Relaxed surfaces of Sr2Ge (Pnma)

Miller indices refer to the conventional cell with roughly a = 8.1 Å, b = 5.2 Å, c = 9.6 Å. A slab's termination, or an adsorbate's site, needn't be the most stable one. Unless it was free, the lattice is the bulk crystal's, which may come from another functional.

A (001) slab with C added as an adsorbate (1 C, 4 Ge and 8 Sr atoms), relaxed in RPBE with the first 6 atoms held:
13
Lattice="5.2605 0 0 0 8.3347 0 0 0 23.6543" pbc="T T F"
Sr 1.315 7.983 6.534
Sr 3.945 3.164 7.155
Ge 3.945 6.316 7.398
Ge 1.315 2.06 8.844
Sr 1.315 5.375 9.059
Sr 3.945 0.109 9.691
Sr 3.945 4.528 11.577
Sr 1.315 1.41 12.111
Ge 1.316 6.568 12.125
Sr 3.946 7.252 14.013
Ge 3.945 2.436 14.141
C 3.945 4.346 14.254
Sr 1.315 4.458 14.704

A (001) slab (8 Ge and 16 Sr atoms), relaxed in r2SCAN:
24
Lattice="5.1682 0 0 0 8.1597 0 0 0 33.1048" pbc="T T F"
Sr 1.292 7.821 7.799
Sr 3.876 3.042 8.458
Ge 3.876 6.18 8.609
Ge 1.292 2.02 10.178
Sr 1.292 5.245 10.21
Sr 3.876 8.14 11.005
Sr 3.876 4.029 12.528
Ge 1.292 6.154 13.254
Sr 1.292 1.254 13.356
Sr 3.876 6.967 14.936
Ge 3.876 2.039 15.087
Sr 1.292 4.229 15.835
Sr 1.292 0.15 17.27
Ge 3.876 6.119 18.018
Sr 3.876 2.887 18.168
Sr 1.292 5.333 19.749
Ge 1.292 2.074 19.85
Sr 3.876 8.109 20.576
Sr 3.876 4.06 22.1
Sr 1.292 1.165 22.894
Ge 1.292 6.1 22.926
Ge 3.876 2.1 24.496
Sr 3.876 7.122 24.647
Sr 1.292 3.741 25.305

A (100) slab (8 Ge and 16 Sr atoms), relaxed in r2SCAN:
24
Lattice="5.1682 0 0 0 9.5844 0 0 0 31.433" pbc="T T F"
Sr 1.292 3.015 8.075
Sr 1.292 8.656 8.509
Ge 3.876 1.173 9.279
Ge 1.292 5.845 9.812
Sr 3.876 4.293 10.447
Sr 3.876 8.05 11.339
Sr 1.292 1.787 11.799
Sr 1.292 5.668 12.96
Ge 3.876 3.826 13.703
Ge 1.292 8.754 13.651
Sr 3.876 0.761 14.523
Sr 3.876 6.458 15.618
Sr 1.292 3.126 15.815
Sr 1.292 8.824 16.91
Ge 1.292 5.758 17.73
Ge 3.876 0.831 17.782
Sr 3.876 3.916 18.473
Sr 3.876 7.797 19.634
Sr 1.292 1.534 20.094
Sr 1.292 5.291 20.986
Ge 3.876 3.739 21.621
Ge 1.292 8.411 22.154
Sr 3.876 0.929 22.924
Sr 3.876 6.569 23.358

A (011) slab (12 Ge and 24 Sr atoms), relaxed in r2SCAN:
36
Lattice="8.1597 0 0 0 10.889 0 0 0 28.3521" pbc="T T F"
Sr 0.674 0.221 8.095
Sr 3.406 5.666 8.095
Sr 5.52 2.604 8.797
Sr 6.719 8.048 8.797
Ge 2.303 2.752 9.169
Ge 1.777 8.197 9.169
Sr 0.809 5.352 10.3
Ge 5.833 5.382 10.267
Sr 3.271 10.796 10.3
Ge 6.406 10.827 10.267
Sr 0.1 2.027 11.701
Sr 3.98 7.471 11.701
Sr 3.876 3.413 12.147
Sr 0.204 8.858 12.147
Sr 5.401 0.082 13.361
Sr 6.838 5.526 13.361
Ge 2.207 0.216 13.474
Ge 1.873 5.661 13.474
Ge 6.287 2.776 14.878
Ge 5.952 8.22 14.878
Sr 1.321 2.91 14.991
Sr 2.758 8.354 14.991
Sr 4.284 5.023 16.205
Sr 7.956 10.467 16.205
Sr 4.179 0.965 16.651
Sr 8.06 6.409 16.651
Ge 2.327 3.054 18.085
Sr 7.351 3.084 18.052
Ge 1.753 8.498 18.085
Sr 4.889 8.529 18.052
Ge 6.383 0.239 19.183
Ge 5.857 5.684 19.183
Sr 1.44 0.388 19.555
Sr 2.639 5.832 19.555
Sr 4.753 2.77 20.257
Sr 7.486 8.215 20.257

A (102) slab (12 Ge and 24 Sr atoms), relaxed in r2SCAN:
36
Lattice="5.1682 0 0 0 18.9257 0 0 0 27.8652" pbc="T T F"
Sr 1.292 15.71 7.825
Sr 3.876 8.017 8.504
Sr 3.876 18.867 8.459
Sr 3.876 4.127 9.048
Ge 1.292 6.214 9.535
Ge 3.876 15.822 9.536
Ge 1.292 1.248 9.889
Ge 3.876 10.602 10.283
Sr 1.292 12.597 10.358
Sr 1.292 9.024 11.117
Sr 1.292 17.16 11.375
Sr 1.292 3.948 11.771
Sr 3.876 1.065 11.896
Sr 3.876 6.739 12.439
Sr 3.876 14.642 12.598
Sr 3.876 10.901 13.316
Ge 3.876 3.725 13.642
Ge 1.292 13.199 13.822
Ge 3.876 17.617 14.043
Ge 1.292 8.164 14.223
Sr 1.292 0.989 14.549
Sr 1.292 16.173 15.268
Sr 1.292 5.151 15.427
Sr 1.292 10.825 15.969
Sr 3.876 7.942 16.095
Sr 3.876 13.656 16.491
Sr 3.876 2.866 16.748
Sr 3.876 18.218 17.507
Ge 1.292 1.287 17.582
Ge 3.876 10.641 17.976
Ge 3.876 5.676 18.33
Ge 1.292 14.994 18.329
Sr 1.292 7.763 18.817
Sr 1.292 3.872 19.361
Sr 1.292 11.949 19.406
Sr 3.876 15.105 20.04
